Relaxed structures from a DFT study of gaseous IrF3(OH); name: trifluoro(hydroxo)iridium

They can include metastable forms and fragments. An ion may have rearranged or come apart. Learned potentials proposed many of the starting structures.

The neutral form of IrF3(OH) (3 F, 1 H, 1 Ir and 1 O atoms, quartet), relaxed in ωB97X-D3(BJ):
6
pbc="F F F"
Ir -0.407 -0.053 -0.058
F -0.82 -1.81 -0.393
F 0.048 1.708 0.278
F -2.196 0.428 -0.189
O 1.39 -0.505 0.084
H 1.984 0.233 0.279

The cation of IrF3(OH) (3 F, 1 H, 1 Ir and 1 O atoms, charge +1, singlet), relaxed in ωB97X-D3(BJ):
6
pbc="F F F"
Ir 0.312 -0.365 -0.295
F -0.363 -2.024 -0.205
F 2.057 0.038 -0.205
F -0.026 0.019 1.488
O -0.794 0.936 -0.783
H -1.186 1.395 0

The anion of IrF3(OH) (3 F, 1 H, 1 Ir and 1 O atoms, charge -1, triplet), relaxed in ωB97X-D3(BJ):
6
pbc="F F F"
Ir -0.397 -0.072 -0.04
F -0.833 -1.903 -0.444
F 0.11 1.742 0.441
F -2.262 0.396 -0.158
O 1.466 -0.489 -0.026
H 1.917 0.326 0.227
